Relaxed crystal structures

Rb3Sb2Br9 (P-3m1), relaxed in r2SCAN+rVV10:
{"group": "P-3m1", "cell": {"a": 7.736, "c": 9.598}, "sites": [["Rb", "1a", 0, 0, 0], ["Rb", "2d", "1/3", "2/3", 0.3331], ["Sb", "2d", "1/3", "2/3", 0.8072], ["Br", "3e", 0.5, 0, 0], ["Br", "6i", 0.1658, 0.8342, 0.6582]]}

Cs3Bi2Br9 (R3m), relaxed in r2SCAN+rVV10:
{"group": "R3m", "cell": {"a": 7.813, "c": 29.422}, "sites": [["Cs", "3a", 0, 0, 0], ["Cs", "3a", 0, 0, 0.2251], ["Cs", "3a", 0, 0, 0.7783], ["Bi", "3a", 0, 0, 0.3811], ["Bi", "3a", 0, 0, 0.5121], ["Br", "9b", 0.1705, 0.8295, 0.3314], ["Br", "9b", 0.8273, 0.1727, 0.4464], ["Br", "9b", 0.1765, 0.8235, 0.5573]]}

Rb3Bi2Br9 (P321), relaxed in r2SCAN+rVV10:
{"group": "P321", "cell": {"a": 7.835, "c": 9.765}, "sites": [["Rb", "1a", 0, 0, 0], ["Rb", "2d", "1/3", "2/3", 0.3464], ["Bi", "2d", "1/3", "2/3", 0.81], ["Br", "3e", 0.5562, 0, 0], ["Br", "6g", 0.1926, 0.8648, 0.6608]]}

Cs3Bi2Br9 (R32), relaxed in r2SCAN+rVV10:
{"group": "R32", "cell": {"a": 12.86, "c": 12.123}, "sites": [["Cs", "9e", 0.2253, 0, 0.5], ["Bi", "6c", 0, 0, 0.1631], ["Br", "9d", 0.1786, 0, 0], ["Br", "18f", 0.1753, 0.1818, 0.2872]]}

Rb3Bi2Br9 (R3), relaxed in r2SCAN+rVV10:
{"group": "R3", "cell": {"a": 12.898, "c": 11.438}, "sites": [["Rb", "9b", 0.2433, 0.0361, 0.492], ["Bi", "3a", 0, 0, 0.1528], ["Bi", "3a", 0, 0, 0.8115], ["Br", "9b", 0.1849, 0.0085, -0.0163], ["Br", "9b", 0.1589, 0.1897, 0.2899], ["Br", "9b", 0.0254, 0.8364, 0.6816]]}

Rb3Bi2Br9 (P1), relaxed in r2SCAN+rVV10:
{"group": "P1", "cell": {"a": 7.69, "b": 7.744, "c": 10.644, "alpha": 73.05, "beta": 111.51, "gamma": 120.31}, "sites": [["Rb", "1a", 0.333, 0.667, 0], ["Rb", "1a", 0.7797, 0.2539, 0.3169], ["Rb", "1a", 0.4952, 0.4592, 0.6473], ["Bi", "1a", 0.0802, 0.9516, 0.1801], ["Bi", "1a", 0.889, 0.0746, 0.7887], ["Br", "1a", 0.3209, 0.7474, 0.3129], ["Br", "1a", 0.3077, 0.2493, 0.3446], ["Br", "1a", 0.7688, 0.7043, 0.302], ["Br", "1a", -0.0261, -0.0234, 0.6003], ["Br", "1a", 0.9596, 0.4529, 0.6492], ["Br", "1a", 0.4676, 0.9044, 0.6816], ["Br", "1a", 0.3379, 0.2189, 0.9714], ["Br", "1a", 0.8198, 0.1653, 0.0217], ["Br", "1a", 0.8504, 0.678, 0.9606]]}

Rb3Bi2Br9 (P1), relaxed in r2SCAN+rVV10:
{"group": "P1", "cell": {"a": 7.485, "b": 6.502, "c": 11.738, "alpha": 78.42, "beta": 64.65, "gamma": 90.97}, "sites": [["Rb", "1a", 0.5, 0.286, 0], ["Rb", "1a", 0.3038, 0.5117, 0.3924], ["Rb", "1a", 0.6759, 0.8017, 0.6142], ["Bi", "1a", 0.9197, 0.8912, 0.1894], ["Bi", "1a", 0.0647, 0.0239, 0.8161], ["Br", "1a", 0.8503, 0.5067, 0.3588], ["Br", "1a", 0.1431, 0.0334, 0.3032], ["Br", "1a", 0.5781, 0.0069, 0.3564], ["Br", "1a", 0.1146, 0.7332, 0.6685], ["Br", "1a", 0.4082, 0.2664, 0.645], ["Br", "1a", 0.8429, 0.2338, 0.6991], ["Br", "1a", 0.9946, 0.3019, 0.0015], ["Br", "1a", 0.6836, 0.7647, 0.0595], ["Br", "1a", 0.2985, 0.8142, -0.0514]]}

Cs3Bi2Br9 (Cm), relaxed in r2SCAN+rVV10:
{"group": "Cm", "cell": {"a": 21.289, "b": 7.722, "c": 6.622, "beta": 104.44}, "sites": [["Cs", "2a", 0, 0, 0], ["Cs", "2a", 0.1895, 0, 0.5394], ["Cs", "2a", 0.3809, 0, 0.2995], ["Bi", "2a", 0.5964, 0, 0.7772], ["Bi", "2a", 0.7842, 0, 0.9145], ["Br", "2a", 0.5167, 0, 0.0457], ["Br", "2a", 0.6878, 0, 0.5067], ["Br", "2a", 0.8716, 0, 0.2985], ["Br", "4b", 0.0285, 0.2345, 0.5429], ["Br", "4b", 0.1921, 0.2373, 0.0257], ["Br", "4b", 0.3506, 0.2349, 0.7805]]}

Rb3Bi2Br9 (C2), relaxed in r2SCAN+rVV10:
{"group": "C2", "cell": {"a": 16.714, "b": 6.746, "c": 10.21, "beta": 118.31}, "sites": [["Rb", "2a", 0, 0, 0], ["Rb", "4c", 0.1918, 0.4788, 0.3119], ["Bi", "4c", 0.102, 0.3365, 0.7026], ["Br", "2b", 0, 0.6602, 0.5], ["Br", "4c", 0.065, 0.502, 0.9156], ["Br", "4c", 0.0781, 0.1478, 0.4156], ["Br", "4c", 0.172, 0.9934, 0.8609], ["Br", "4c", 0.2309, 0.9749, 0.2816]]}

Rb3Bi2Br9 (P1), relaxed in r2SCAN:
{"group": "P1", "cell": {"a": 8.226, "b": 8.077, "c": 9.972, "alpha": 99.67, "beta": 65.12, "gamma": 92.2}, "sites": [["Rb", "1a", 0.489, 0.14, 0.719], ["Rb", "1a", 0.1413, 0.0455, 0.2888], ["Rb", "1a", 0.6726, 0.4642, 0.2372], ["Bi", "1a", 0.056, 0.578, 0.5847], ["Bi", "1a", 0.8693, -0.0686, 0.9525], ["Br", "1a", 0.2647, 0.6415, 0.2999], ["Br", "1a", 0.8904, 0.9193, 0.638], ["Br", "1a", 0.5548, 1.1238, 0.0372], ["Br", "1a", 0.7521, 0.5877, 0.8962], ["Br", "1a", 0.8276, 0.3766, 0.4887], ["Br", "1a", 0.2893, 0.3036, 0.5255], ["Br", "1a", 0.0577, 0.2156, 0.0039], ["Br", "1a", 0.2342, 0.7654, 0.7697], ["Br", "1a", 0.7714, 0.8863, 0.247]]}

Rb3Bi2Br9 (R3), relaxed in r2SCAN:
{"group": "R3", "cell": {"a": 13.247, "c": 11.517}, "sites": [["Rb", "9b", 0.2467, 0.0487, 0.492], ["Bi", "3a", 0, 0, 0.1555], ["Bi", "3a", 0, 0, 0.8123], ["Br", "9b", 0.1809, 0.0128, 0.9892], ["Br", "9b", 0.1493, 0.189, 0.2948], ["Br", "9b", 0.0327, 0.846, 0.6822]]}

Rb3Bi2Br9 (P1), relaxed in r2SCAN+rVV10:
{"group": "P1", "cell": {"a": 7.954, "b": 7.979, "c": 9.582, "alpha": 99.74, "beta": 65.2, "gamma": 91.33}, "sites": [["Rb", "1a", 0.489, 0.14, 0.719], ["Rb", "1a", 0.1539, 0.0952, 0.2954], ["Rb", "1a", 0.6799, 0.5442, 0.2647], ["Bi", "1a", 0.0477, 0.6275, 0.6182], ["Bi", "1a", 0.8589, 1.0051, 0.9886], ["Br", "1a", 0.2427, 0.6792, 0.3158], ["Br", "1a", 0.9263, 0.9953, 0.6614], ["Br", "1a", 0.555, 0.2195, 0.0518], ["Br", "1a", 0.7038, 0.6798, 0.9329], ["Br", "1a", 0.814, 0.4229, 0.5278], ["Br", "1a", 0.3015, 0.3576, 0.5432], ["Br", "1a", 0.0673, 0.2869, 0.0227], ["Br", "1a", 0.2164, 0.7967, 0.8396], ["Br", "1a", 0.7316, 0.9749, 0.3076]]}
